Relaxed surfaces of Y6Ni2Hg (Immm)

Miller indices refer to the conventional cell with roughly a = 9.4 Å, b = 9.7 Å, c = 10.0 Å. A slab's termination, or an adsorbate's site, needn't be the most stable one. Unless it was free, the lattice is the bulk crystal's, which may come from another functional.

A (110) slab with N added as an adsorbate (8 Hg, 1 N, 16 Ni and 48 Y atoms), relaxed in RPBE with the first 56 atoms held:
73
Lattice="10.17 0 0 0 13.6457 0 0 0 28.9342" pbc="T T F"
Hg 5.085 9.688 6.654
Hg 0 10.907 6.818
Y 0 0.446 7.33
Y 5.085 6.676 7.327
Y 3.017 11.897 7.757
Y 7.153 11.897 7.757
Y 1.97 4.925 7.878
Y 8.2 4.925 7.878
Y 1.836 8.437 8.394
Y 8.334 8.437 8.394
Y 3.304 1.67 8.534
Y 6.866 1.67 8.534
Ni 5.085 13.145 8.998
Ni 0 6.235 9.053
Ni 1.318 0.245 9.699
Ni 8.852 0.245 9.699
Ni 3.758 6.985 9.658
Ni 6.412 6.985 9.658
Y 5.085 9.634 9.706
Y 0 2.852 9.842
Y 0 11.291 9.92
Y 5.085 4.421 9.998
Ni 0 8.196 10.604
Ni 5.085 1.402 10.776
Y 3.327 12.651 11.123
Y 6.843 12.651 11.123
Y 1.79 5.822 11.187
Y 8.38 5.822 11.187
Y 2.289 9.227 11.8
Y 7.881 9.227 11.8
Y 2.74 2.395 11.911
Y 7.43 2.395 11.911
Y 0 0.161 12.403
Y 5.085 7.054 12.368
Hg 5.085 3.876 13.176
Hg 5.085 10.616 13.162
Hg 0 3.871 13.272
Hg 0 10.611 13.258
Y 5.085 0.68 14.032
Y 0 7.433 14.066
Y 2.345 12.092 14.524
Y 7.825 12.092 14.524
Y 2.796 5.26 14.634
Y 7.374 5.26 14.634
Y 3.295 8.665 15.247
Y 6.875 8.665 15.247
Y 1.758 1.836 15.311
Y 8.412 1.836 15.311
Ni 0 13.085 15.658
Ni 5.085 6.291 15.83
Y 0 10.066 16.436
Y 5.085 3.196 16.514
Ni 3.767 0.597 16.735
Ni 6.403 0.597 16.735
Ni 1.327 7.502 16.776
Ni 8.843 7.502 16.776
Y 0.004 4.847 16.742
Y 5.046 11.567 16.664
Ni 0.008 1.333 17.437
Ni 5.108 8.285 17.386
Y 8.422 12.809 17.88
Y 6.916 6.043 18.035
Y 3.276 6.061 18.025
Y 1.857 12.738 17.958
Y 7.145 9.521 18.555
Y 8.092 2.543 18.67
Y 2.089 2.569 18.665
Y 3.234 9.693 18.748
N 3.856 11.82 18.707
Y 0.013 7.772 19.095
Y 4.981 0.017 19.215
Hg 5.085 3.369 19.639
Hg 0.007 4.754 19.793

A (110) slab with N added as an adsorbate (8 Hg, 1 N, 16 Ni and 48 Y atoms), relaxed in RPBE with the first 56 atoms held:
73
Lattice="10.17 0 0 0 13.6457 0 0 0 28.9342" pbc="T T F"
Hg 5.085 9.688 6.654
Hg 0 10.907 6.818
Y 0 0.446 7.33
Y 5.085 6.676 7.327
Y 3.017 11.897 7.757
Y 7.153 11.897 7.757
Y 1.97 4.925 7.878
Y 8.2 4.925 7.878
Y 1.836 8.437 8.394
Y 8.334 8.437 8.394
Y 3.304 1.67 8.534
Y 6.866 1.67 8.534
Ni 5.085 13.145 8.998
Ni 0 6.235 9.053
Ni 1.318 0.245 9.699
Ni 8.852 0.245 9.699
Ni 3.758 6.985 9.658
Ni 6.412 6.985 9.658
Y 5.085 9.634 9.706
Y 0 2.852 9.842
Y 0 11.291 9.92
Y 5.085 4.421 9.998
Ni 0 8.196 10.604
Ni 5.085 1.402 10.776
Y 3.327 12.651 11.123
Y 6.843 12.651 11.123
Y 1.79 5.822 11.187
Y 8.38 5.822 11.187
Y 2.289 9.227 11.8
Y 7.881 9.227 11.8
Y 2.74 2.395 11.911
Y 7.43 2.395 11.911
Y 0 0.161 12.403
Y 5.085 7.054 12.368
Hg 5.085 3.876 13.176
Hg 5.085 10.616 13.162
Hg 0 3.871 13.272
Hg 0 10.611 13.258
Y 5.085 0.68 14.032
Y 0 7.433 14.066
Y 2.345 12.092 14.524
Y 7.825 12.092 14.524
Y 2.796 5.26 14.634
Y 7.374 5.26 14.634
Y 3.295 8.665 15.247
Y 6.875 8.665 15.247
Y 1.758 1.836 15.311
Y 8.412 1.836 15.311
Ni 0 13.085 15.658
Ni 5.085 6.291 15.83
Y 0 10.066 16.436
Y 5.085 3.196 16.514
Ni 3.767 0.597 16.735
Ni 6.403 0.597 16.735
Ni 1.327 7.502 16.776
Ni 8.843 7.502 16.776
Y 5.085 11.625 16.465
Y 0 4.866 16.758
Ni 5.085 8.133 17.381
Ni 0 1.408 17.464
Y 1.72 12.861 17.843
Y 8.449 12.862 17.843
Y 3.244 6.062 18.069
Y 6.926 6.061 18.068
Y 2.118 2.548 18.689
Y 8.052 2.548 18.689
Y 3.371 9.775 18.657
Y 6.8 9.775 18.658
N 5.086 11.295 18.808
Y 0 7.845 19.09
Y 5.085 13.508 19.169
Hg 5.085 3.353 19.642
Hg 0.001 4.811 19.788

A (110) slab with N added as an adsorbate (8 Hg, 1 N, 16 Ni and 48 Y atoms), relaxed in RPBE with the first 56 atoms held:
73
Lattice="10.17 0 0 0 13.6457 0 0 0 28.9342" pbc="T T F"
Hg 5.085 9.688 6.654
Hg 0 10.907 6.818
Y 0 0.446 7.33
Y 5.085 6.676 7.327
Y 3.017 11.897 7.757
Y 7.153 11.897 7.757
Y 1.97 4.925 7.878
Y 8.2 4.925 7.878
Y 1.836 8.437 8.394
Y 8.334 8.437 8.394
Y 3.304 1.67 8.534
Y 6.866 1.67 8.534
Ni 5.085 13.145 8.998
Ni 0 6.235 9.053
Ni 1.318 0.245 9.699
Ni 8.852 0.245 9.699
Ni 3.758 6.985 9.658
Ni 6.412 6.985 9.658
Y 5.085 9.634 9.706
Y 0 2.852 9.842
Y 0 11.291 9.92
Y 5.085 4.421 9.998
Ni 0 8.196 10.604
Ni 5.085 1.402 10.776
Y 3.327 12.651 11.123
Y 6.843 12.651 11.123
Y 1.79 5.822 11.187
Y 8.38 5.822 11.187
Y 2.289 9.227 11.8
Y 7.881 9.227 11.8
Y 2.74 2.395 11.911
Y 7.43 2.395 11.911
Y 0 0.161 12.403
Y 5.085 7.054 12.368
Hg 5.085 3.876 13.176
Hg 5.085 10.616 13.162
Hg 0 3.871 13.272
Hg 0 10.611 13.258
Y 5.085 0.68 14.032
Y 0 7.433 14.066
Y 2.345 12.092 14.524
Y 7.825 12.092 14.524
Y 2.796 5.26 14.634
Y 7.374 5.26 14.634
Y 3.295 8.665 15.247
Y 6.875 8.665 15.247
Y 1.758 1.836 15.311
Y 8.412 1.836 15.311
Ni 0 13.085 15.658
Ni 5.085 6.291 15.83
Y 0 10.066 16.436
Y 5.085 3.196 16.514
Ni 3.767 0.597 16.735
Ni 6.403 0.597 16.735
Ni 1.327 7.502 16.776
Ni 8.843 7.502 16.776
Y 5.078 11.621 16.607
N 2.406 3.98 16.67
Y 0.095 4.784 16.655
Ni 10.143 1.282 17.43
Ni 5.085 8.234 17.354
Y 3.201 5.882 17.909
Y 1.793 12.799 17.904
Y 8.379 12.795 17.909
Y 6.937 6.024 18.044
Y 2.121 2.682 18.503
Y 3.095 9.495 18.543
Y 7.055 9.535 18.551
Y 8.079 2.577 18.651
Y 5.1 0.413 19.1
Y 10.164 7.758 19.096
Hg 5.14 3.587 19.623
Hg 10.108 4.765 19.751

A (110) slab (8 Hg, 16 Ni and 48 Y atoms), relaxed in RPBE with the first 56 atoms held:
72
Lattice="10.17 0 0 0 13.6457 0 0 0 28.9342" pbc="T T F"
Hg 5.085 9.688 6.654
Hg 0 10.907 6.818
Y 0 0.446 7.33
Y 5.085 6.676 7.327
Y 3.017 11.897 7.757
Y 7.153 11.897 7.757
Y 1.97 4.925 7.878
Y 8.2 4.925 7.878
Y 1.836 8.437 8.394
Y 8.334 8.437 8.394
Y 3.304 1.67 8.534
Y 6.866 1.67 8.534
Ni 5.085 13.145 8.998
Ni 0 6.235 9.053
Ni 1.318 0.245 9.699
Ni 8.852 0.245 9.699
Ni 3.758 6.985 9.658
Ni 6.412 6.985 9.658
Y 5.085 9.634 9.706
Y 0 2.852 9.842
Y 0 11.291 9.92
Y 5.085 4.421 9.998
Ni 0 8.196 10.604
Ni 5.085 1.402 10.776
Y 3.327 12.651 11.123
Y 6.843 12.651 11.123
Y 1.79 5.822 11.187
Y 8.38 5.822 11.187
Y 2.289 9.227 11.8
Y 7.881 9.227 11.8
Y 2.74 2.395 11.911
Y 7.43 2.395 11.911
Y 0 0.161 12.403
Y 5.085 7.054 12.368
Hg 5.085 3.876 13.176
Hg 5.085 10.616 13.162
Hg 0 3.871 13.272
Hg 0 10.611 13.258
Y 5.085 0.68 14.032
Y 0 7.433 14.066
Y 2.345 12.092 14.524
Y 7.825 12.092 14.524
Y 2.796 5.26 14.634
Y 7.374 5.26 14.634
Y 3.295 8.665 15.247
Y 6.875 8.665 15.247
Y 1.758 1.836 15.311
Y 8.412 1.836 15.311
Ni 0 13.085 15.658
Ni 5.085 6.291 15.83
Y 0 10.066 16.436
Y 5.085 3.196 16.514
Ni 3.767 0.597 16.735
Ni 6.403 0.597 16.735
Ni 1.327 7.502 16.776
Ni 8.843 7.502 16.776
Y 5.085 11.633 16.593
Y 0 4.848 16.731
Ni 0 1.347 17.439
Ni 5.085 8.255 17.382
Y 1.78 12.819 17.899
Y 8.39 12.819 17.9
Y 3.248 6.053 18.041
Y 6.922 6.054 18.041
Y 3.111 9.564 18.559
Y 7.058 9.563 18.559
Y 2.072 2.59 18.68
Y 8.097 2.591 18.679
Y 5.085 0.395 19.104
Y 0 7.808 19.107
Hg 5.085 3.584 19.618
Hg 0 4.798 19.783

A (110) slab with H added as an adsorbate (1 H, 8 Hg, 16 Ni and 48 Y atoms), relaxed in RPBE with the first 56 atoms held:
73
Lattice="10.17 0 0 0 13.6457 0 0 0 28.9342" pbc="T T F"
Hg 5.085 9.688 6.654
Hg 0 10.907 6.818
Y 0 0.446 7.33
Y 5.085 6.676 7.327
Y 3.017 11.897 7.757
Y 7.153 11.897 7.757
Y 1.97 4.925 7.878
Y 8.2 4.925 7.878
Y 1.836 8.437 8.394
Y 8.334 8.437 8.394
Y 3.304 1.67 8.534
Y 6.866 1.67 8.534
Ni 5.085 13.145 8.998
Ni 0 6.235 9.053
Ni 1.318 0.245 9.699
Ni 8.852 0.245 9.699
Ni 3.758 6.985 9.658
Ni 6.412 6.985 9.658
Y 5.085 9.634 9.706
Y 0 2.852 9.842
Y 0 11.291 9.92
Y 5.085 4.421 9.998
Ni 0 8.196 10.604
Ni 5.085 1.402 10.776
Y 3.327 12.651 11.123
Y 6.843 12.651 11.123
Y 1.79 5.822 11.187
Y 8.38 5.822 11.187
Y 2.289 9.227 11.8
Y 7.881 9.227 11.8
Y 2.74 2.395 11.911
Y 7.43 2.395 11.911
Y 0 0.161 12.403
Y 5.085 7.054 12.368
Hg 5.085 3.876 13.176
Hg 5.085 10.616 13.162
Hg 0 3.871 13.272
Hg 0 10.611 13.258
Y 5.085 0.68 14.032
Y 0 7.433 14.066
Y 2.345 12.092 14.524
Y 7.825 12.092 14.524
Y 2.796 5.26 14.634
Y 7.374 5.26 14.634
Y 3.295 8.665 15.247
Y 6.875 8.665 15.247
Y 1.758 1.836 15.311
Y 8.412 1.836 15.311
Ni 0 13.085 15.658
Ni 5.085 6.291 15.83
Y 0 10.066 16.436
Y 5.085 3.196 16.514
Ni 3.767 0.597 16.735
Ni 6.403 0.597 16.735
Ni 1.327 7.502 16.776
Ni 8.843 7.502 16.776
Y 5.089 11.651 16.61
Y 10.165 4.834 16.734
Ni 0.018 1.336 17.423
Ni 5.081 8.259 17.378
Y 1.778 12.83 17.902
Y 6.912 6.038 18.041
Y 3.243 6.057 18.038
Y 8.344 12.859 18.012
Y 3.102 9.568 18.559
Y 7.062 9.552 18.551
Y 2.093 2.605 18.667
Y 8.121 2.483 18.781
Y 5.231 0.414 19.138
Y 10.166 7.789 19.105
Hg 5.073 3.63 19.589
H 7.455 0.533 19.708
Hg 10.156 4.774 19.779

A (110) slab with H added as an adsorbate (1 H, 8 Hg, 16 Ni and 48 Y atoms), relaxed in RPBE with the first 56 atoms held:
73
Lattice="10.17 0 0 0 13.6457 0 0 0 28.9342" pbc="T T F"
Hg 5.085 9.688 6.654
Hg 0 10.907 6.818
Y 0 0.446 7.33
Y 5.085 6.676 7.327
Y 3.017 11.897 7.757
Y 7.153 11.897 7.757
Y 1.97 4.925 7.878
Y 8.2 4.925 7.878
Y 1.836 8.437 8.394
Y 8.334 8.437 8.394
Y 3.304 1.67 8.534
Y 6.866 1.67 8.534
Ni 5.085 13.145 8.998
Ni 0 6.235 9.053
Ni 1.318 0.245 9.699
Ni 8.852 0.245 9.699
Ni 3.758 6.985 9.658
Ni 6.412 6.985 9.658
Y 5.085 9.634 9.706
Y 0 2.852 9.842
Y 0 11.291 9.92
Y 5.085 4.421 9.998
Ni 0 8.196 10.604
Ni 5.085 1.402 10.776
Y 3.327 12.651 11.123
Y 6.843 12.651 11.123
Y 1.79 5.822 11.187
Y 8.38 5.822 11.187
Y 2.289 9.227 11.8
Y 7.881 9.227 11.8
Y 2.74 2.395 11.911
Y 7.43 2.395 11.911
Y 0 0.161 12.403
Y 5.085 7.054 12.368
Hg 5.085 3.876 13.176
Hg 5.085 10.616 13.162
Hg 0 3.871 13.272
Hg 0 10.611 13.258
Y 5.085 0.68 14.032
Y 0 7.433 14.066
Y 2.345 12.092 14.524
Y 7.825 12.092 14.524
Y 2.796 5.26 14.634
Y 7.374 5.26 14.634
Y 3.295 8.665 15.247
Y 6.875 8.665 15.247
Y 1.758 1.836 15.311
Y 8.412 1.836 15.311
Ni 0 13.085 15.658
Ni 5.085 6.291 15.83
Y 0 10.066 16.436
Y 5.085 3.196 16.514
Ni 3.767 0.597 16.735
Ni 6.403 0.597 16.735
Ni 1.327 7.502 16.776
Ni 8.843 7.502 16.776
Y 0 4.832 16.736
Y 5.056 11.598 16.66
Ni 10.167 1.343 17.43
Ni 5.082 8.253 17.389
Y 1.814 12.794 17.891
Y 8.383 12.8 17.896
Y 3.25 6.034 18.036
Y 6.924 6.034 18.036
Y 7.102 9.513 18.553
Y 3.097 9.552 18.576
Y 2.08 2.553 18.683
Y 8.095 2.561 18.682
H 3.834 11.801 18.675
Y 5.031 0.315 19.097
Y 0.002 7.766 19.104
Hg 5.101 3.517 19.623
Hg 0.013 4.754 19.79

A (110) slab with H added as an adsorbate (1 H, 8 Hg, 16 Ni and 48 Y atoms), relaxed in RPBE with the first 56 atoms held:
73
Lattice="10.17 0 0 0 13.6457 0 0 0 28.9342" pbc="T T F"
Hg 5.085 9.688 6.654
Hg 0 10.907 6.818
Y 0 0.446 7.33
Y 5.085 6.676 7.327
Y 3.017 11.897 7.757
Y 7.153 11.897 7.757
Y 1.97 4.925 7.878
Y 8.2 4.925 7.878
Y 1.836 8.437 8.394
Y 8.334 8.437 8.394
Y 3.304 1.67 8.534
Y 6.866 1.67 8.534
Ni 5.085 13.145 8.998
Ni 0 6.235 9.053
Ni 1.318 0.245 9.699
Ni 8.852 0.245 9.699
Ni 3.758 6.985 9.658
Ni 6.412 6.985 9.658
Y 5.085 9.634 9.706
Y 0 2.852 9.842
Y 0 11.291 9.92
Y 5.085 4.421 9.998
Ni 0 8.196 10.604
Ni 5.085 1.402 10.776
Y 3.327 12.651 11.123
Y 6.843 12.651 11.123
Y 1.79 5.822 11.187
Y 8.38 5.822 11.187
Y 2.289 9.227 11.8
Y 7.881 9.227 11.8
Y 2.74 2.395 11.911
Y 7.43 2.395 11.911
Y 0 0.161 12.403
Y 5.085 7.054 12.368
Hg 5.085 3.876 13.176
Hg 5.085 10.616 13.162
Hg 0 3.871 13.272
Hg 0 10.611 13.258
Y 5.085 0.68 14.032
Y 0 7.433 14.066
Y 2.345 12.092 14.524
Y 7.825 12.092 14.524
Y 2.796 5.26 14.634
Y 7.374 5.26 14.634
Y 3.295 8.665 15.247
Y 6.875 8.665 15.247
Y 1.758 1.836 15.311
Y 8.412 1.836 15.311
Ni 0 13.085 15.658
Ni 5.085 6.291 15.83
Y 0 10.066 16.436
Y 5.085 3.196 16.514
Ni 3.767 0.597 16.735
Ni 6.403 0.597 16.735
Ni 1.327 7.502 16.776
Ni 8.843 7.502 16.776
Y 5.085 11.632 16.591
Y 0 4.853 16.729
Ni 0 1.351 17.441
Ni 5.085 8.241 17.497
Y 1.778 12.829 17.898
Y 8.392 12.829 17.898
Y 3.264 6.062 18.052
Y 6.906 6.062 18.052
Y 3.092 9.574 18.56
Y 7.078 9.574 18.56
Y 2.076 2.592 18.678
Y 8.094 2.592 18.678
H 5.085 7.579 18.984
Y 5.085 0.383 19.105
Y 0 7.811 19.109
Hg 5.085 3.567 19.614
Hg 0 4.799 19.786

A (110) slab with OH added as an adsorbate (1 H, 8 Hg, 16 Ni, 1 O and 48 Y atoms), relaxed in RPBE with the first 56 atoms held:
74
Lattice="10.17 0 0 0 13.6457 0 0 0 28.9342" pbc="T T F"
Hg 5.085 9.688 6.654
Hg 0 10.907 6.818
Y 0 0.446 7.33
Y 5.085 6.676 7.327
Y 3.017 11.897 7.757
Y 7.153 11.897 7.757
Y 1.97 4.925 7.878
Y 8.2 4.925 7.878
Y 1.836 8.437 8.394
Y 8.334 8.437 8.394
Y 3.304 1.67 8.534
Y 6.866 1.67 8.534
Ni 5.085 13.145 8.998
Ni 0 6.235 9.053
Ni 1.318 0.245 9.699
Ni 8.852 0.245 9.699
Ni 3.758 6.985 9.658
Ni 6.412 6.985 9.658
Y 5.085 9.634 9.706
Y 0 2.852 9.842
Y 0 11.291 9.92
Y 5.085 4.421 9.998
Ni 0 8.196 10.604
Ni 5.085 1.402 10.776
Y 3.327 12.651 11.123
Y 6.843 12.651 11.123
Y 1.79 5.822 11.187
Y 8.38 5.822 11.187
Y 2.289 9.227 11.8
Y 7.881 9.227 11.8
Y 2.74 2.395 11.911
Y 7.43 2.395 11.911
Y 0 0.161 12.403
Y 5.085 7.054 12.368
Hg 5.085 3.876 13.176
Hg 5.085 10.616 13.162
Hg 0 3.871 13.272
Hg 0 10.611 13.258
Y 5.085 0.68 14.032
Y 0 7.433 14.066
Y 2.345 12.092 14.524
Y 7.825 12.092 14.524
Y 2.796 5.26 14.634
Y 7.374 5.26 14.634
Y 3.295 8.665 15.247
Y 6.875 8.665 15.247
Y 1.758 1.836 15.311
Y 8.412 1.836 15.311
Ni 0 13.085 15.658
Ni 5.085 6.291 15.83
Y 0 10.066 16.436
Y 5.085 3.196 16.514
Ni 3.767 0.597 16.735
Ni 6.403 0.597 16.735
Ni 1.327 7.502 16.776
Ni 8.843 7.502 16.776
Y 5.092 11.657 16.61
Y -0.001 4.844 16.73
Ni 0.018 1.334 17.407
Ni 5.079 8.26 17.375
Y 1.78 12.833 17.901
Y 6.913 6.037 18.042
Y 3.239 6.071 18.038
Y 8.357 12.853 18.024
Y 7.07 9.545 18.536
Y 3.109 9.576 18.565
Y 2.081 2.607 18.669
Y 8.141 2.51 18.79
Y 5.206 0.428 19.147
Y 10.168 7.789 19.109
Hg 5.038 3.679 19.572
Hg 10.166 4.778 19.781
O 7.462 0.523 19.895
H 7.781 0.328 20.794

A (110) slab with OH added as an adsorbate (1 H, 8 Hg, 16 Ni, 1 O and 48 Y atoms), relaxed in RPBE with the first 56 atoms held:
74
Lattice="10.17 0 0 0 13.6457 0 0 0 28.9342" pbc="T T F"
Hg 5.085 9.688 6.654
Hg 0 10.907 6.818
Y 0 0.446 7.33
Y 5.085 6.676 7.327
Y 3.017 11.897 7.757
Y 7.153 11.897 7.757
Y 1.97 4.925 7.878
Y 8.2 4.925 7.878
Y 1.836 8.437 8.394
Y 8.334 8.437 8.394
Y 3.304 1.67 8.534
Y 6.866 1.67 8.534
Ni 5.085 13.145 8.998
Ni 0 6.235 9.053
Ni 1.318 0.245 9.699
Ni 8.852 0.245 9.699
Ni 3.758 6.985 9.658
Ni 6.412 6.985 9.658
Y 5.085 9.634 9.706
Y 0 2.852 9.842
Y 0 11.291 9.92
Y 5.085 4.421 9.998
Ni 0 8.196 10.604
Ni 5.085 1.402 10.776
Y 3.327 12.651 11.123
Y 6.843 12.651 11.123
Y 1.79 5.822 11.187
Y 8.38 5.822 11.187
Y 2.289 9.227 11.8
Y 7.881 9.227 11.8
Y 2.74 2.395 11.911
Y 7.43 2.395 11.911
Y 0 0.161 12.403
Y 5.085 7.054 12.368
Hg 5.085 3.876 13.176
Hg 5.085 10.616 13.162
Hg 0 3.871 13.272
Hg 0 10.611 13.258
Y 5.085 0.68 14.032
Y 0 7.433 14.066
Y 2.345 12.092 14.524
Y 7.825 12.092 14.524
Y 2.796 5.26 14.634
Y 7.374 5.26 14.634
Y 3.295 8.665 15.247
Y 6.875 8.665 15.247
Y 1.758 1.836 15.311
Y 8.412 1.836 15.311
Ni 0 13.085 15.658
Ni 5.085 6.291 15.83
Y 0 10.066 16.436
Y 5.085 3.196 16.514
Ni 3.767 0.597 16.735
Ni 6.403 0.597 16.735
Ni 1.327 7.502 16.776
Ni 8.843 7.502 16.776
Y 5.1 11.645 16.581
Y 0.004 4.879 16.734
Ni 10.159 1.356 17.437
Ni 5.109 8.25 17.394
Y 1.767 12.839 17.893
Y 8.388 12.821 17.896
Y 6.924 6.049 18.049
Y 3.251 6.074 18.035
Y 7.098 9.563 18.544
Y 2.029 2.635 18.694
Y 8.076 2.585 18.671
Y 3.18 9.602 18.683
Y 5.056 0.401 19.102
Y 0.139 7.878 19.202
Hg 5.035 3.597 19.619
Hg 10.054 4.838 19.765
O 2.083 8.435 20.257
H 2.39 8.119 21.121

A (110) slab with O added as an adsorbate (8 Hg, 16 Ni, 1 O and 48 Y atoms), relaxed in r2SCAN with the first 38 atoms held:
73
Lattice="9.9492 0 0 0 13.5166 0 0 0 28.8061" pbc="T T F"
Hg 4.975 9.523 6.843
Hg 0 10.844 6.881
Y 0 0.439 7.303
Y 4.975 6.573 7.313
Y 2.99 11.773 7.741
Y 6.96 11.773 7.741
Y 1.901 4.867 7.852
Y 8.048 4.867 7.852
Y 1.802 8.375 8.325
Y 8.148 8.375 8.325
Y 3.263 1.672 8.515
Y 6.686 1.672 8.515
Ni 0 6.143 9.025
Ni 4.975 13.055 8.98
Ni 1.311 0.221 9.629
Ni 8.638 0.221 9.629
Ni 3.656 6.913 9.606
Ni 6.293 6.913 9.606
Y 0 2.782 9.798
Y 4.975 9.53 9.781
Y 0 11.195 9.865
Y 4.975 4.397 9.963
Ni 0 8.054 10.463
Ni 4.975 1.408 10.767
Y 1.755 5.723 11.145
Y 8.194 5.723 11.145
Y 3.27 12.524 11.083
Y 6.68 12.524 11.083
Y 2.134 9.108 11.73
Y 7.815 9.108 11.73
Y 2.653 2.352 11.871
Y 7.296 2.352 11.871
Y 0 0.102 12.335
Y 4.975 7.014 12.301
Hg 4.975 3.817 13.011
Hg 4.975 10.498 13.092
Hg 0 3.816 13.214
Hg 0 10.497 13.295
Y 4.975 0.671 13.921
Y 0.004 7.301 14.013
Y 2.324 11.959 14.431
Y 7.133 5.209 14.547
Y 7.639 11.989 14.494
Y 2.833 5.212 14.572
Y 6.728 8.585 15.127
Y 1.729 1.796 15.194
Y 3.211 8.587 15.169
Y 8.219 1.804 15.298
Ni 0.031 12.928 15.562
Ni 4.995 6.258 15.818
Ni 6.175 0.391 16.372
Y 5.008 3.12 16.41
Y 0.015 9.937 16.358
Y 9.942 4.764 16.55
Y 4.972 11.469 16.516
Ni 1.282 7.37 16.649
Ni 3.728 0.595 16.669
Ni 8.594 7.399 16.703
Ni 0.059 1.238 17.254
Ni 4.986 8.164 17.259
Y 1.781 12.652 17.77
Y 3.161 5.962 17.948
Y 6.76 5.884 17.978
Y 8.206 12.704 17.982
Y 6.908 9.399 18.42
Y 2.058 2.543 18.522
Y 3.087 9.433 18.495
Y 8.039 2.411 18.817
Y 0.009 7.703 18.972
Y 5.175 0.338 19.098
Hg 4.952 3.518 19.348
O 7.258 0.513 19.43
Hg 0.084 4.749 19.496

A (110) slab with O added as an adsorbate (8 Hg, 16 Ni, 1 O and 48 Y atoms), relaxed in r2SCAN with the first 38 atoms held:
73
Lattice="9.9492 0 0 0 13.5166 0 0 0 28.8061" pbc="T T F"
Hg 4.975 9.523 6.843
Hg 0 10.844 6.881
Y 0 0.439 7.303
Y 4.975 6.573 7.313
Y 2.99 11.773 7.741
Y 6.96 11.773 7.741
Y 1.901 4.867 7.852
Y 8.048 4.867 7.852
Y 1.802 8.375 8.325
Y 8.148 8.375 8.325
Y 3.263 1.672 8.515
Y 6.686 1.672 8.515
Ni 0 6.143 9.025
Ni 4.975 13.055 8.98
Ni 1.311 0.221 9.629
Ni 8.638 0.221 9.629
Ni 3.656 6.913 9.606
Ni 6.293 6.913 9.606
Y 0 2.782 9.798
Y 4.975 9.53 9.781
Y 0 11.195 9.865
Y 4.975 4.397 9.963
Ni 0 8.054 10.463
Ni 4.975 1.408 10.767
Y 1.755 5.723 11.145
Y 8.194 5.723 11.145
Y 3.27 12.524 11.083
Y 6.68 12.524 11.083
Y 2.134 9.108 11.73
Y 7.815 9.108 11.73
Y 2.653 2.352 11.871
Y 7.296 2.352 11.871
Y 0 0.102 12.335
Y 4.975 7.014 12.301
Hg 4.975 3.817 13.011
Hg 4.975 10.498 13.092
Hg 0 3.816 13.214
Hg 0 10.497 13.295
Y 4.986 0.711 13.979
Y 0.013 7.272 13.997
Y 7.605 11.931 14.408
Y 2.353 11.966 14.378
Y 2.859 5.228 14.604
Y 7.096 5.21 14.584
Y 1.69 1.796 15.192
Y 8.223 1.757 15.229
Y 3.254 8.596 15.242
Y 6.751 8.583 15.163
Ni 0.004 12.898 15.484
Ni 5 6.297 15.897
Y 0.077 9.902 16.323
Y 4.993 3.151 16.464
Y 9.938 4.728 16.528
Ni 1.314 7.252 16.572
Y 4.956 11.471 16.556
Ni 6.21 0.56 16.729
Ni 3.688 0.702 16.658
Ni 8.652 7.387 16.693
Ni 0.004 1.275 17.292
Ni 5.048 8.253 17.352
Y 1.794 12.621 17.737
Y 8.249 12.628 17.732
Y 6.793 5.933 18.008
Y 3.217 5.965 17.99
Y 7.059 9.412 18.436
Y 2.019 2.517 18.542
Y 7.941 2.452 18.586
Y 3.203 9.578 18.658
O 3.679 11.721 18.665
Y 0.108 7.669 18.939
Y 4.839 0.057 19.084
Hg 4.97 3.254 19.457
Hg 9.934 4.724 19.477

A (110) slab (8 Hg, 16 Ni and 48 Y atoms), relaxed in r2SCAN with the first 38 atoms held:
72
Lattice="9.9492 0 0 0 13.5166 0 0 0 28.8061" pbc="T T F"
Hg 4.975 9.523 6.843
Hg 0 10.844 6.881
Y 0 0.439 7.303
Y 4.975 6.573 7.313
Y 2.99 11.773 7.741
Y 6.96 11.773 7.741
Y 1.901 4.867 7.852
Y 8.048 4.867 7.852
Y 1.802 8.375 8.325
Y 8.148 8.375 8.325
Y 3.263 1.672 8.515
Y 6.686 1.672 8.515
Ni 0 6.143 9.025
Ni 4.975 13.055 8.98
Ni 1.311 0.221 9.629
Ni 8.638 0.221 9.629
Ni 3.656 6.913 9.606
Ni 6.293 6.913 9.606
Y 0 2.782 9.798
Y 4.975 9.53 9.781
Y 0 11.195 9.865
Y 4.975 4.397 9.963
Ni 0 8.054 10.463
Ni 4.975 1.408 10.767
Y 1.755 5.723 11.145
Y 8.194 5.723 11.145
Y 3.27 12.524 11.083
Y 6.68 12.524 11.083
Y 2.134 9.108 11.73
Y 7.815 9.108 11.73
Y 2.653 2.352 11.871
Y 7.296 2.352 11.871
Y 0 0.102 12.335
Y 4.975 7.014 12.301
Hg 4.975 3.817 13.011
Hg 4.975 10.498 13.092
Hg 0 3.816 13.214
Hg 0 10.497 13.295
Y 4.974 0.698 13.97
Y 0 7.298 14.005
Y 2.324 11.961 14.435
Y 7.625 11.96 14.433
Y 2.839 5.205 14.578
Y 7.108 5.206 14.578
Y 1.706 1.785 15.219
Y 8.243 1.787 15.219
Y 3.221 8.591 15.164
Y 6.731 8.593 15.161
Ni 0.001 12.904 15.536
Ni 4.975 6.264 15.842
Y 0.003 9.915 16.339
Y 4.975 3.117 16.445
Y 9.948 4.775 16.523
Y 4.976 11.533 16.511
Ni 3.664 0.576 16.683
Ni 6.29 0.579 16.687
Ni 1.313 7.388 16.686
Ni 8.629 7.399 16.701
Ni 0.002 1.258 17.318
Ni 4.98 8.167 17.281
Y 1.713 12.638 17.789
Y 8.242 12.64 17.787
Y 3.172 5.943 17.982
Y 6.777 5.938 17.988
Y 3.08 9.443 18.457
Y 6.886 9.444 18.45
Y 1.988 2.535 18.559
Y 7.961 2.531 18.562
Y 4.976 0.361 19.009
Y 0.009 7.731 18.99
Hg 4.972 3.478 19.427
Hg 9.948 4.783 19.464
